Relaxed point defects in SnAg2HgTe2S2 (P1)

Each is one defect in a periodic cell, named by the atoms that it adds and removes. Nearby atoms may have rearranged, and its site needn't be the most stable one. Unless it was free, the lattice is the bulk crystal's, which may come from another functional.

One S vacancy (Ag12Hg6S11Sn6Te12, charge -2), relaxed in r2SCAN+rVV10:
47
Lattice="-7.4276 -6.7118 -5.5487 0.1966 10.0917 -5.5475 4.9079 -2.2959 -10.9941" pbc="T T T"
S -1.114 2.453 -19.805
Hg 1.734 4.649 -18.744
Hg -2.417 -2.268 -18.039
Te -3.508 0.158 -17.187
Ag 1.065 -0.354 -16.779
Te 0.129 2.243 -16.281
Te -2.342 -3.918 -15.795
Ag -2.15 1.354 -14.984
S 1.032 -1.714 -14.516
S 3.721 3.416 -14.53
S -3.566 3.474 -14.476
Sn 1.359 2.985 -13.961
Sn -3.58 -8.257 -13.852
Sn -1.146 -2.498 -13.711
S 0.203 5.014 -13.187
S -2.246 -0.374 -13.142
Hg -4.691 -1.027 -12.676
Hg 2.466 -1.136 -12.39
Hg -2.248 4.342 -12.36
Te -1.172 -4.467 -11.796
Te 1.435 1.382 -11.681
Te -5.901 1.315 -11.639
Ag -3.768 -5.167 -11.089
Ag 1.405 5.795 -11.129
Ag -1.169 0.583 -11.028
Te -4.984 -2.722 -10.389
Te 2.456 -2.956 -10.291
Te -2.185 3.015 -9.946
Ag -0.249 -3.296 -9.473
Ag -4.852 2.607 -9.278
Ag 2.573 2.231 -9.179
S -1.271 -1.027 -9.009
S 1.497 4.468 -8.974
Sn -3.596 -1.446 -8.367
Sn -6.075 -7.073 -8.276
Sn -0.813 4.616 -7.902
S -4.821 0.573 -7.717
S 2.535 0.384 -7.546
Hg 0.019 -0.069 -6.942
Te -3.598 -3.178 -6.199
Te -1.101 2.332 -6.155
Ag -0.987 6.811 -5.865
Ag -6.158 -4.196 -5.505
Te 0.012 -1.819 -4.69
Ag -2.642 -1.415 -4.278
Ag -0.098 3.43 -3.801
S 0.122 1.639 -2.045

One S vacancy (Ag12Hg6S11Sn6Te12, charge -1, atomic moments summing to 0.7 μB), relaxed in r2SCAN+rVV10:
47
Lattice="-7.4276 -6.7118 -5.5487 0.1966 10.0917 -5.5475 4.9079 -2.2959 -10.9941" pbc="T T T"
S -1.096 2.438 -19.817
Hg 2.086 4.518 -18.427
Hg -2.404 -2.214 -17.95
Te -3.512 0.21 -17.182
Ag 1.086 -0.376 -16.731
Ag 3.96 5.101 -16.253
Te 0.144 2.222 -16.244
Te -2.391 -3.951 -15.793
Ag -2.127 1.309 -14.95
S 1.062 -1.784 -14.527
S -3.547 3.445 -14.528
S 3.753 3.4 -14.435
Sn 1.366 3.004 -13.932
Sn -3.577 -8.184 -13.832
Sn -1.121 -2.563 -13.737
S -2.33 -0.503 -13.2
S 0.211 5.038 -13.186
Hg -4.807 -1.118 -12.631
Hg 2.568 -1.054 -12.499
Hg -2.252 4.383 -12.457
Te -0.965 -4.599 -11.862
Te -5.869 1.32 -11.685
Te 1.366 1.354 -11.691
Ag -3.607 -5.206 -11.13
Ag -1.202 0.388 -11.131
Ag 1.399 5.867 -11.134
Te -4.854 -2.804 -10.363
Te 2.287 -2.708 -10.25
Te -2.284 2.819 -10.181
Ag -0.406 -3.357 -9.488
Ag 2.486 2.3 -9.252
Ag -4.905 2.569 -9.281
S -1.269 -1.046 -8.993
S 1.343 4.51 -8.995
Sn -6.06 -7.063 -8.32
Sn -3.587 -1.441 -8.308
Sn -1.049 4.451 -8.204
S -4.815 0.574 -7.689
S 2.559 0.488 -7.549
Hg 0.044 0.002 -6.974
Te -3.626 -3.212 -6.159
Te -1.113 2.418 -6.217
Ag -6.192 -4.21 -5.514
Te -0.011 -1.755 -4.738
Ag -2.658 -1.536 -4.176
Ag -0.025 3.475 -3.895
S 0.163 1.676 -2.111

One Te vacancy (Ag12Hg6S12Sn6Te11, charge +2), loosely relaxed in r2SCAN+rVV10:
47
Lattice="-7.4276 -6.7118 -5.5487 0.1966 10.0917 -5.5475 4.9079 -2.2959 -10.9941" pbc="T T T"
S -1.235 2.528 -20.149
Hg -2.426 -2.239 -18.253
Hg 0.366 2.728 -18.209
Te -3.334 0.207 -17.217
Ag 1.094 -0.651 -16.524
Te -2.383 -3.784 -15.858
Te -0.154 1.737 -15.729
Sn -0.82 -1.859 -14.663
S 3.856 3.399 -14.676
Ag -2.785 1.159 -14.558
S 1.549 -2.155 -14.409
S -3.566 3.511 -14.414
Sn -3.691 -8.188 -13.857
Sn 1.558 3.039 -13.928
S 0.262 5.008 -13.226
S -2.15 -0.696 -13.026
Hg -4.924 -0.957 -12.488
Hg -2.22 4.585 -12.411
Hg 2.568 -0.911 -12.336
Te -5.933 1.443 -11.631
Te 1.614 1.555 -11.589
Ag 1.482 6.018 -11.278
Ag -0.914 0.517 -11.212
Ag -4.139 -5.567 -11.052
Te -4.587 -2.831 -10.468
Te 2.391 -2.828 -10.325
Te -2.345 2.789 -10.315
Ag -4.924 2.605 -9.262
Ag 2.562 2.649 -9.106
S -1.185 -0.868 -9.04
S 1.281 4.766 -8.996
Ag -0.02 -3.005 -8.931
Sn -3.49 -1.345 -8.387
Sn -6.099 -6.966 -8.277
Sn -0.976 4.128 -8.323
S -4.768 0.628 -7.669
S 2.509 0.568 -7.738
S -2.293 6.112 -7.676
Hg -0.028 0.103 -6.914
Te -3.481 -3.043 -6.201
Te -1.168 2.487 -6.092
Ag -6.069 -3.853 -5.8
Ag -1.069 7.201 -5.763
Te 0.133 -1.673 -4.775
Ag 0.295 3.533 -3.927
Ag -2.393 -2.141 -3.803
S 0.146 1.776 -2.137

One Te vacancy (Ag12Hg6S12Sn6Te11, charge -2), loosely relaxed in r2SCAN+rVV10:
47
Lattice="-7.4276 -6.7118 -5.5487 0.1966 10.0917 -5.5475 4.9079 -2.2959 -10.9941" pbc="T T T"
S -1.007 2.608 -19.747
Hg -2.302 -2.188 -17.909
Te -3.504 0.262 -17.294
Ag 1.105 -0.626 -16.656
Te 0.229 2.01 -16.203
Te -2.236 -3.931 -15.798
Ag -2.142 1.36 -15.072
S 1.119 -2.134 -14.566
S -3.548 3.439 -14.477
S 3.811 3.46 -14.454
Sn -3.493 -8.143 -13.954
Sn 1.476 2.893 -13.948
Sn -1.095 -2.771 -13.411
S -2.286 -0.483 -13.418
S 0.254 4.911 -13.189
Hg 2.516 -1.195 -12.675
Hg -4.623 -0.912 -12.622
Hg -2.255 4.526 -12.452
Te 1.466 1.25 -11.724
Te -5.963 1.377 -11.653
Hg 0.054 -4.972 -11.464
Ag -1.13 0.32 -11.356
Ag 1.369 6.013 -11.207
Ag -4.071 -5.479 -11.076
Te -4.72 -2.804 -10.495
Te 2.474 -2.824 -10.347
Te -2.274 2.743 -10.32
Ag 2.597 2.513 -9.425
Ag -4.885 2.72 -9.329
Ag -0.013 -3.203 -9.12
S -1.184 -1.034 -9.104
S 1.369 4.656 -9.008
Sn -3.507 -1.436 -8.398
Sn -0.951 4.227 -8.36
Sn -6.084 -7.08 -8.335
S -4.729 0.6 -7.823
S 2.611 0.579 -7.774
S -2.31 6.092 -7.695
Hg 0.127 0.073 -7.061
Te -3.568 -3.117 -6.189
Te -1.094 2.44 -6.218
Ag -1.112 7.011 -5.686
Ag -6.179 -4.189 -5.546
Te -0.058 -1.649 -4.816
Ag 0.105 3.568 -3.893
Ag -2.644 -2.047 -3.652
S 0.184 1.692 -2.154

One Te vacancy (Ag12Hg6S12Sn6Te11, charge +1, atomic moments summing to 0.7 μB), loosely relaxed in r2SCAN+rVV10:
47
Lattice="-7.4276 -6.7118 -5.5487 0.1966 10.0917 -5.5475 4.9079 -2.2959 -10.9941" pbc="T T T"
S -1.22 2.483 -20.174
Hg 0.371 2.766 -18.243
Hg -2.494 -2.411 -18.053
Te -3.264 0.212 -17.208
Te -2.311 -3.914 -15.739
Te -0.113 1.793 -15.749
Sn -0.879 -1.628 -14.889
S 3.829 3.447 -14.622
S 1.523 -2.156 -14.498
Ag -2.728 1.197 -14.476
S -3.564 3.525 -14.431
Sn -3.683 -8.219 -13.869
Sn 1.53 3.065 -13.9
S 0.25 5.036 -13.179
S -2.232 -0.726 -12.995
Hg -4.851 -0.978 -12.508
Hg 2.414 -0.929 -12.487
Hg -2.245 4.587 -12.406
Te -5.926 1.411 -11.641
Te 1.56 1.524 -11.603
Ag -0.979 0.525 -11.251
Ag 1.557 6.041 -11.288
Ag -4.148 -5.518 -11.067
Te -4.671 -2.828 -10.42
Te 2.365 -2.79 -10.356
Te -2.367 2.8 -10.29
Ag -4.939 2.542 -9.224
Ag 2.579 2.629 -9.145
S -1.2 -0.856 -9.043
S 1.32 4.765 -9.021
Ag -0.007 -2.987 -8.91
Sn -3.497 -1.356 -8.379
Sn -6.094 -6.986 -8.28
Sn -0.934 4.144 -8.349
S 2.525 0.542 -7.741
S -4.817 0.569 -7.666
S -2.256 6.115 -7.656
Hg -0.019 0.084 -6.916
Te -3.457 -3.031 -6.175
Te -1.046 2.528 -6.106
Ag -6.038 -3.908 -5.847
Ag -3.658 1.687 -5.678
Ag -1.085 7.236 -5.716
Te 0.136 -1.689 -4.779
Ag 0.234 3.574 -3.788
Ag -2.387 -2.122 -3.744
S 0.105 1.722 -2.118

One Te vacancy (Ag12Hg6S12Sn6Te11, charge -1, atomic moments summing to 0.7 μB), loosely relaxed in r2SCAN+rVV10:
47
Lattice="-7.4276 -6.7118 -5.5487 0.1966 10.0917 -5.5475 4.9079 -2.2959 -10.9941" pbc="T T T"
S -1.153 2.515 -19.745
Hg -2.262 -2.219 -17.958
Te -3.538 0.172 -17.244
Ag 1.096 -0.596 -16.676
Te 0.247 2.104 -16.258
Te -2.268 -3.926 -15.772
Ag -2.039 1.196 -15.104
S 1.236 -2.064 -14.587
S -3.475 3.332 -14.48
S 3.858 3.434 -14.472
Sn 1.507 2.956 -13.954
Sn -3.639 -8.21 -13.89
Sn -0.963 -2.727 -13.54
S -2.197 -0.526 -13.286
S 0.275 4.977 -13.249
Hg 2.654 -1.08 -12.678
Hg -4.637 -0.926 -12.583
Hg -2.245 4.547 -12.502
Te 1.48 1.3 -11.732
Te -5.928 1.364 -11.651
Hg -0.855 -5.093 -11.522
Ag -1.118 0.424 -11.216
Ag 1.306 5.971 -11.161
Ag -3.85 -5.497 -11.044
Te -4.665 -2.845 -10.485
Te 2.499 -2.83 -10.434
Te -2.282 2.836 -10.292
Ag 2.529 2.526 -9.395
Ag -0.015 -3.245 -9.342
Ag -4.9 2.702 -9.348
S -1.177 -1.038 -9.072
S 1.314 4.681 -8.95
Sn -3.498 -1.462 -8.373
Sn -6.027 -7.088 -8.339
Sn -1.015 4.299 -8.293
S -4.719 0.591 -7.828
S 2.616 0.589 -7.695
S -2.354 6.191 -7.663
Hg 0.113 0.109 -7.063
Te -3.58 -3.135 -6.165
Te -1.125 2.453 -6.186
Ag -1.059 7 -5.692
Ag -6.166 -4.238 -5.482
Te 0 -1.625 -4.832
Ag 0.169 3.54 -3.954
Ag -2.539 -2.017 -3.731
S 0.285 1.705 -2.148

One Ag vacancy (Ag11Hg6S12Sn6Te12, charge -1), relaxed in r2SCAN+rVV10:
47
Lattice="-7.4276 -6.7118 -5.5487 0.1966 10.0917 -5.5475 4.9079 -2.2959 -10.9941" pbc="T T T"
S -1.09 2.465 -20.04
Hg 0.391 3.497 -18.063
Hg -2.4 -2.169 -18.008
Te -3.505 0.278 -17.203
Te 0.146 1.733 -15.877
Te -2.389 -3.921 -15.837
Ag -2.406 1.372 -14.8
S 1.283 -2.189 -14.576
S -3.562 3.583 -14.553
S 3.76 3.557 -14.534
Sn -3.585 -8.16 -13.887
Sn -1.002 -2.524 -13.88
Sn 1.459 3.08 -13.839
S -2.305 -0.561 -13.193
S 0.183 5.04 -13.138
Hg 2.506 -1.13 -12.601
Hg -4.839 -1.029 -12.508
Hg -2.45 4.667 -12.467
Te -1.083 -4.228 -11.675
Te 1.527 1.344 -11.675
Te -5.879 1.421 -11.706
Ag -3.658 -5.168 -11.228
Ag -1.061 0.437 -11.238
Ag 1.285 6.217 -11.154
Te -2.318 2.818 -10.361
Te -4.885 -2.776 -10.306
Te 2.474 -2.805 -10.324
Ag -4.872 2.547 -9.279
Ag -0.075 -3.141 -9.213
Ag 2.488 2.464 -9.209
S -1.214 -0.909 -9.031
S 1.337 4.67 -9.018
Sn -6.087 -7.031 -8.411
Sn -3.502 -1.41 -8.337
Sn -0.967 4.169 -8.342
S -2.123 6.253 -7.905
S -4.782 0.588 -7.701
S 2.545 0.512 -7.634
Hg 0.084 -0.093 -6.885
Te -0.958 2.456 -6.16
Te -3.356 -2.915 -6.01
Ag -1.048 7.139 -5.815
Ag -5.922 -3.961 -5.73
Ag -3.576 1.559 -5.69
Te -0.326 -1.65 -4.627
Ag -0.032 3.609 -3.698
S 0.183 1.703 -2.073

One Hg vacancy (Ag12Hg5S12Sn6Te12, charge -2), loosely relaxed in r2SCAN+rVV10:
47
Lattice="-7.4276 -6.7118 -5.5487 0.1966 10.0917 -5.5475 4.9079 -2.2959 -10.9941" pbc="T T T"
S -1.063 2.522 -19.831
Hg -2.418 -2.162 -17.948
Te -3.49 0.294 -17.209
Ag 1.111 -0.409 -16.622
Te 0.131 2.16 -16.155
Te -2.345 -3.884 -15.788
Ag -2.137 1.334 -14.888
S 1.209 -2.019 -14.564
S -3.534 3.501 -14.583
S 3.782 3.533 -14.473
Sn -3.542 -8.127 -13.887
Sn 1.422 3.032 -13.927
Sn -1.037 -2.554 -13.713
S -2.285 -0.502 -13.176
S 0.262 5.08 -13.173
Hg -2.253 4.539 -12.554
Hg 2.546 -1.137 -12.519
Hg -4.782 -0.986 -12.514
Te -0.813 -4.643 -11.937
Te -5.888 1.444 -11.666
Te 1.49 1.355 -11.704
Ag -3.436 -5.132 -11.211
Ag -1.09 0.442 -11.157
Ag 1.375 6.072 -11.141
Te -4.799 -2.783 -10.357
Te 2.385 -2.769 -10.255
Te -2.308 2.857 -10.31
Ag -0.398 -3.378 -9.601
Ag 2.53 2.414 -9.246
Ag -4.884 2.624 -9.197
S -1.206 -1.026 -9.012
S 1.382 4.638 -8.988
Sn -6.039 -7.004 -8.36
Sn -3.529 -1.388 -8.319
Sn -0.965 4.287 -8.331
S -4.764 0.615 -7.668
S 2.61 0.556 -7.574
S -2.311 6.126 -7.623
Hg 0.112 0.081 -7.02
Te -1.068 2.489 -6.202
Te -3.574 -3.113 -6.143
Ag -1.074 7.2 -5.717
Ag -6.151 -4.15 -5.539
Te -0.076 -1.616 -4.756
Ag 0.021 3.618 -3.838
Ag -2.633 -2.016 -3.609
S 0.176 1.732 -2.135

One Sn vacancy (Ag12Hg6S12Sn5Te12, charge -4), loosely relaxed in r2SCAN+rVV10:
47
Lattice="-7.4276 -6.7118 -5.5487 0.1966 10.0917 -5.5475 4.9079 -2.2959 -10.9941" pbc="T T T"
S -1.167 2.32 -20.1
Hg 0.131 3.386 -18.374
Te -3.387 0.589 -17.655
Hg -2.7 -2.006 -17.612
Ag 1.128 -0.573 -16.713
Ag 3.678 5.098 -16.481
Te -0.022 1.862 -15.863
Te -2.446 -4.051 -15.786
Ag -2.677 1.077 -15.067
S 1.149 -2.076 -14.575
S -3.544 3.487 -14.616
S 3.805 3.513 -14.399
Sn 1.482 3.013 -13.851
Sn -1.122 -2.618 -13.823
S -2.28 -0.557 -13.165
S 0.297 5.07 -13.147
Hg -2.211 4.532 -12.614
Hg -4.837 -1.011 -12.496
Hg 2.34 -1.532 -12.326
Te 1.611 1.285 -11.7
Te -5.893 1.428 -11.704
Te -1.014 -4.274 -11.618
Ag -3.654 -5.236 -11.374
Ag -0.976 0.42 -11.188
Ag 1.666 6.228 -11.247
Te -4.8 -2.796 -10.332
Te -2.298 2.838 -10.348
Te 2.847 -2.55 -9.905
Ag 0.232 -3.105 -9.322
Ag -4.865 2.493 -9.157
S 1.333 4.764 -9.067
S -1.143 -0.941 -8.972
Ag 2.359 2.505 -9.036
Sn -6.061 -7.014 -8.395
Sn -3.449 -1.359 -8.352
Sn -0.959 4.244 -8.355
S 2.674 0.46 -7.765
S -4.836 0.503 -7.668
S -2.128 6.252 -7.587
Hg 0.38 0.312 -7.038
Te -3.579 -3.137 -6.212
Te -1.135 2.558 -6.157
Ag -6.082 -4.28 -5.678
Te -0.039 -1.566 -4.855
Ag -2.578 -2.019 -3.759
Ag 0.039 3.605 -3.747
S 0.082 1.643 -2.18

One Sn vacancy (Ag12Hg6S12Sn5Te12, charge -3, atomic moments summing to 0.7 μB), loosely relaxed in r2SCAN+rVV10:
47
Lattice="-7.4276 -6.7118 -5.5487 0.1966 10.0917 -5.5475 4.9079 -2.2959 -10.9941" pbc="T T T"
S -1.134 2.263 -20.157
Hg 0.093 3.341 -18.374
Hg -2.666 -1.977 -17.629
Te -3.398 0.608 -17.639
Ag 3.744 5.112 -16.518
Te -0.024 1.837 -15.867
Te -2.456 -4.022 -15.792
Ag -2.667 1.085 -15.051
S -3.546 3.494 -14.597
S 1.168 -2.058 -14.538
S 3.789 3.569 -14.417
Sn 1.471 3.036 -13.868
Sn -1.119 -2.603 -13.826
S -2.289 -0.557 -13.15
S 0.307 5.095 -13.141
Hg -2.205 4.555 -12.601
Hg -4.846 -1.016 -12.493
Hg 2.341 -1.515 -12.299
Te 1.614 1.293 -11.712
Te -5.888 1.441 -11.712
Te -1.003 -4.298 -11.643
Ag -3.652 -5.27 -11.357
Ag -0.969 0.402 -11.18
Ag 1.67 6.213 -11.205
Te -4.832 -2.813 -10.335
Te -2.254 2.839 -10.347
Te 2.804 -2.538 -9.852
Ag 0.185 -3.106 -9.342
Ag -4.799 2.456 -9.171
Ag 2.329 2.457 -9.096
S 1.325 4.735 -9.051
S -1.163 -0.954 -8.97
Sn -6.073 -6.982 -8.395
Sn -3.47 -1.392 -8.347
Sn -0.966 4.252 -8.327
S 2.705 0.437 -7.795
S -4.832 0.492 -7.665
S -2.169 6.253 -7.584
Hg 0.391 0.291 -7.073
Te -3.586 -3.138 -6.18
Te -1.104 2.533 -6.157
Ag -6.119 -4.22 -5.677
Ag -3.75 1.701 -5.729
Te -0.026 -1.551 -4.862
Ag -2.546 -2 -3.755
Ag 0.001 3.636 -3.737
S 0.06 1.666 -2.169

One interstitial S atom (Ag12Hg6S13Sn6Te12, charge -2), loosely relaxed in r2SCAN+rVV10:
49
Lattice="-7.4276 -6.7118 -5.5487 0.1966 10.0917 -5.5475 4.9079 -2.2959 -10.9941" pbc="T T T"
S -1.499 2.269 -20.048
Hg 0.787 4.075 -18.212
Hg -2.452 -1.978 -17.91
Te -3.669 0.37 -17.199
Ag 1.116 -0.505 -16.764
Te 0.113 2.037 -16.09
Ag 4.334 5.311 -16.063
Te -2.447 -3.965 -15.945
Ag -2.283 1.365 -14.908
S 1.129 -2.061 -14.68
S -3.538 3.566 -14.609
S 3.801 3.513 -14.378
Sn -1.143 -2.548 -13.968
Sn 1.456 2.987 -13.897
S -2.368 -0.565 -13.327
S 0.239 4.984 -13.187
Hg 2.736 -1.342 -12.681
Hg -5.058 -0.824 -12.535
Hg -2.278 4.287 -12.383
Te 1.564 1.097 -11.864
Te -1.257 -4.281 -11.783
Te -5.507 1.708 -11.51
Ag -3.84 -5.282 -11.263
Ag -0.982 -0.157 -11.293
Ag 1.266 5.978 -11.122
Te -1.53 2.485 -10.45
Te 2.181 -2.818 -10.366
Te -4.828 -2.739 -10.442
Ag 2.355 2.494 -9.526
Ag -0.383 -3.297 -9.292
Ag -4.013 2.322 -9.124
S 1.316 4.685 -8.96
S -3.496 4.797 -9.012
S -1.32 -1.015 -8.916
Sn -6.015 -7.083 -8.404
Sn 3.501 -1.4 -8.396
Sn -1.127 4.492 -8.356
Sn -3.61 -1.572 -8.236
S 2.361 0.67 -7.753
S -4.826 0.507 -7.709
S -1.377 6.726 -7.322
Hg -0.083 0.29 -6.973
Te -1.188 2.681 -6.203
Te -3.606 -3.309 -6.04
Ag -6.302 -4.254 -5.617
Te -0.064 -1.585 -4.872
Ag 0.045 3.653 -3.898
Ag -2.573 -1.958 -3.647
S 0.202 1.68 -2.305

One interstitial S atom (Ag12Hg6S13Sn6Te12, charge -1, atomic moments summing to 0.7 μB), loosely relaxed in r2SCAN+rVV10:
49
Lattice="-7.4276 -6.7118 -5.5487 0.1966 10.0917 -5.5475 4.9079 -2.2959 -10.9941" pbc="T T T"
S -1.407 2.342 -19.954
Hg 0.846 3.915 -18.139
Hg -2.379 -1.941 -17.933
Te -3.649 0.366 -17.199
Ag 1.118 -0.549 -16.735
Te 0.095 1.983 -16.061
Te -2.416 -3.967 -16.001
Ag 4.284 5.272 -16.049
Ag -2.349 1.402 -14.895
S 1.138 -2.079 -14.651
S -3.589 3.589 -14.589
S 3.814 3.481 -14.348
Sn -1.148 -2.589 -13.981
Sn 1.455 3.027 -13.905
S -2.379 -0.591 -13.375
S 0.26 5.049 -13.239
Hg 2.598 -1.22 -12.632
Hg -4.993 -0.877 -12.515
Hg -2.199 4.356 -12.463
Te -1.226 -4.358 -11.838
Te 1.347 1.213 -11.79
Te -5.565 1.653 -11.529
Ag -3.81 -5.291 -11.255
Ag -1.178 -0.24 -11.24
Ag 1.279 6.006 -11.155
Te -1.61 2.464 -10.519
Te -4.827 -2.765 -10.43
Te 2.241 -2.771 -10.338
Ag 2.428 2.516 -9.515
Ag -0.357 -3.286 -9.434
Ag -4.177 2.458 -9.182
S -3.337 4.764 -9.117
S 1.337 4.701 -8.992
S -1.293 -1.033 -8.88
Sn -6.066 -7.04 -8.367
Sn 3.567 -1.373 -8.368
Sn -3.597 -1.559 -8.251
Sn -1.033 4.47 -8.31
S -4.776 0.545 -7.757
S 2.395 0.686 -7.757
S -1.434 6.705 -7.305
Hg -0.02 0.259 -6.942
Te -1.185 2.643 -6.204
Te -3.607 -3.301 -6.07
Ag -6.272 -4.279 -5.59
Te -0.061 -1.588 -4.836
Ag 0.045 3.613 -3.897
Ag -2.59 -1.995 -3.67
S 0.121 1.703 -2.238

One interstitial Te atom (Ag12Hg6S12Sn6Te13, charge -2), loosely relaxed in r2SCAN+rVV10:
49
Lattice="-7.4276 -6.7118 -5.5487 0.1966 10.0917 -5.5475 4.9079 -2.2959 -10.9941" pbc="T T T"
S -1.148 2.479 -19.948
Hg -2.559 -2.419 -18.157
Hg -0.628 3.658 -17.699
Te -3.14 0.243 -17.33
Te 0.12 1.728 -15.853
Te -2.506 -3.83 -15.81
Sn -0.947 -1.625 -14.8
Ag -2.447 1.446 -14.688
S 3.635 3.57 -14.705
S -3.484 3.673 -14.289
Sn 1.372 3.161 -13.871
Te 0.507 -3.518 -13.298
S -2.53 -0.507 -13.149
S 0.297 5.171 -13.05
Hg 2.735 -0.671 -12.91
Hg -4.913 -0.975 -12.322
Hg -2.26 4.765 -12.22
Te 1.396 1.371 -11.727
Te -1.78 -3.943 -11.585
Te -5.978 1.493 -11.519
Ag -1.143 0.272 -11.241
Ag 1.896 5.685 -11.168
Ag -3.972 -5.686 -11.087
Te 2.196 -2.611 -10.654
Te -2.236 2.759 -10.288
Te 0.95 8.306 -10.33
Te -4.942 -2.818 -10.231
Ag -0.241 -3.287 -9.384
Ag 2.414 2.388 -9.22
Ag -4.771 2.642 -9.136
S -1.23 -0.931 -8.957
S 1.367 4.641 -8.893
Sn 3.699 -1.559 -8.521
Sn -3.525 -1.421 -8.303
Sn -0.925 4.113 -8.251
Sn -6.004 -6.912 -8.164
S 2.463 0.433 -7.708
S -4.84 0.546 -7.728
S -2.341 5.959 -7.671
S -6.948 -4.796 -7.456
Hg -0.037 -0.032 -6.81
Te -1.092 2.413 -6.074
Te -3.326 -2.824 -5.911
Ag -1.206 7.363 -5.897
Ag -3.738 1.329 -5.613
Ag -5.874 -3.778 -5.394
S -2.431 0.076 -3.8
Ag -0.092 3.648 -3.704
Ag -1.57 -2.378 -3.523

One interstitial Te atom (Ag12Hg6S12Sn6Te13, charge -1, atomic moments summing to 0.7 μB), loosely relaxed in r2SCAN+rVV10:
49
Lattice="-7.4276 -6.7118 -5.5487 0.1966 10.0917 -5.5475 4.9079 -2.2959 -10.9941" pbc="T T T"
S -1.149 2.452 -19.995
Hg -2.529 -2.333 -18.267
Hg -0.562 3.575 -17.786
Te -3.19 0.243 -17.287
Ag 1.087 -0.892 -16.443
Te -2.568 -3.796 -15.91
Te 0.049 1.7 -15.805
Sn -0.971 -1.776 -14.747
Ag -2.521 1.472 -14.659
S 3.656 3.518 -14.736
S -3.491 3.712 -14.302
Sn 1.406 3.114 -13.862
Te 0.519 -3.543 -13.235
S -2.476 -0.524 -13.196
S 0.316 5.126 -13.063
Hg 2.756 -0.717 -12.864
Hg -4.929 -0.937 -12.393
Hg -2.235 4.76 -12.228
Te 1.427 1.343 -11.706
Te -1.686 -4.058 -11.492
Te -5.967 1.497 -11.55
Ag -1.119 0.265 -11.26
Ag -4.005 -5.646 -11.094
Ag 1.828 5.695 -11.142
Te 2.261 -2.616 -10.584
Te -4.884 -2.772 -10.291
Te -2.242 2.751 -10.307
Ag -0.167 -3.242 -9.318
Ag 2.393 2.413 -9.23
Ag -4.775 2.606 -9.164
S -1.23 -0.934 -8.977
S 1.321 4.635 -8.883
Sn 3.709 -1.536 -8.466
Sn -3.527 -1.395 -8.298
Sn -6.002 -6.869 -8.168
Sn -0.985 4.113 -8.242
S 2.463 0.464 -7.72
S -4.807 0.587 -7.657
S -2.365 5.99 -7.662
S -6.952 -4.765 -7.452
Hg -0.055 0.004 -6.844
Te -1.164 2.407 -6.056
Te -3.328 -2.835 -5.928
Ag -1.187 7.357 -5.887
Ag -5.881 -3.723 -5.387
Te 0.74 -1.73 -4.793
S -2.443 0.083 -3.798
Ag -0.018 3.611 -3.76
Ag -1.563 -2.431 -3.599

One interstitial Ag atom (Ag13Hg6S12Sn6Te12, charge +1), loosely relaxed in r2SCAN+rVV10:
49
Lattice="-7.4276 -6.7118 -5.5487 0.1966 10.0917 -5.5475 4.9079 -2.2959 -10.9941" pbc="T T T"
S -1.168 2.344 -20.06
Hg -2.353 -2.015 -18.47
Hg 0.279 3.383 -17.961
Te -3.395 0.194 -17.169
Te -2.428 -3.62 -15.969
Te 0.059 1.668 -15.81
Ag -2.489 1.383 -14.707
S 3.753 3.447 -14.662
S -3.567 3.605 -14.571
S 1.319 -1.989 -14.538
Sn -3.686 -8.31 -13.86
Sn -0.988 -2.424 -13.899
Ag -2.365 -5.387 -13.756
Sn 1.475 3.018 -13.848
S -2.302 -0.52 -13.128
S 0.202 4.973 -13.135
Hg -4.85 -0.994 -12.526
Hg -2.364 4.572 -12.492
Hg 2.531 -1.066 -12.435
Te -5.895 1.436 -11.696
Te -0.941 -4.121 -11.641
Te 1.541 1.394 -11.611
Ag -3.571 -5.131 -11.23
Ag -1.028 0.45 -11.208
Ag 1.464 5.956 -11.206
Te -4.872 -2.779 -10.381
Te -2.313 2.8 -10.356
Te 2.381 -2.893 -10.316
Ag -4.83 2.466 -9.284
Ag 2.547 2.408 -9.131
Ag -0.056 -3.082 -8.951
S -1.209 -0.91 -9.015
S 1.363 4.635 -9.008
Sn -6.06 -6.98 -8.36
Sn -3.505 -1.459 -8.383
Sn -0.953 4.177 -8.397
S -2.223 6.184 -7.79
S -4.708 0.557 -7.679
S 2.522 0.412 -7.572
Hg -0.162 0.093 -6.882
Te -3.537 -3.062 -6.131
Te -0.972 2.6 -6.13
Ag -1.041 7.171 -5.823
Ag -3.537 1.643 -5.741
Ag -6.163 -3.853 -5.61
Te 0.065 -1.697 -4.79
Ag -2.487 -1.903 -3.754
Ag 0.085 3.566 -3.637
S 0.142 1.696 -2.039

One interstitial Hg atom (Ag12Hg7S12Sn6Te12, charge +2), loosely relaxed in r2SCAN+rVV10:
49
Lattice="-7.4276 -6.7118 -5.5487 0.1966 10.0917 -5.5475 4.9079 -2.2959 -10.9941" pbc="T T T"
S -1.118 2.509 -20.144
Hg -0.182 3.415 -17.939
Hg -2.057 -1.915 -17.748
Te -3.462 0.394 -17.219
Te -2.428 -3.9 -15.881
Te 0.196 1.675 -15.813
Ag -2.379 1.444 -14.801
S 1.237 -2.02 -14.605
S -3.467 3.684 -14.64
S 3.704 3.744 -14.254
Sn -3.602 -8.093 -13.932
Sn -1.063 -2.534 -13.916
Sn 1.392 3.139 -13.757
S -2.377 -0.563 -13.301
S 0.094 5.073 -13.113
Hg 2.542 -0.824 -12.736
Hg -4.809 -1.219 -12.571
Hg -2.474 4.671 -12.472
Te -5.648 1.46 -11.873
Te -1.011 -4.11 -11.647
Te 1.397 1.408 -11.621
Ag -1.144 0.378 -11.365
Ag -3.603 -5.031 -11.296
Ag 1.43 6.121 -11.295
Te -2.366 2.763 -10.464
Te 2.192 -2.516 -10.352
Te -4.948 -2.744 -10.286
Ag -4.914 2.616 -9.364
Ag 2.469 2.505 -9.234
Ag -0.275 -3.111 -9.06
S -1.219 -0.83 -9.081
S 1.349 4.738 -9.132
Sn -5.969 -6.872 -8.523
Sn -0.908 4.085 -8.542
Sn -3.497 -1.356 -8.38
S -4.662 0.713 -7.766
S -2.316 6.022 -7.832
S 2.581 0.596 -7.643
Hg 0.1 -0.012 -7.019
Te -0.824 2.559 -6.224
Hg -0.961 8.059 -6.25
Te -3.447 -2.917 -6.084
Ag -6.006 -3.901 -5.801
Ag -3.398 1.621 -5.798
Ag -1.639 5.418 -5.548
Te -0.017 -1.631 -4.778
Ag -0.082 3.824 -3.604
Ag -2.471 -1.893 -3.504
S 0.178 1.769 -2.166
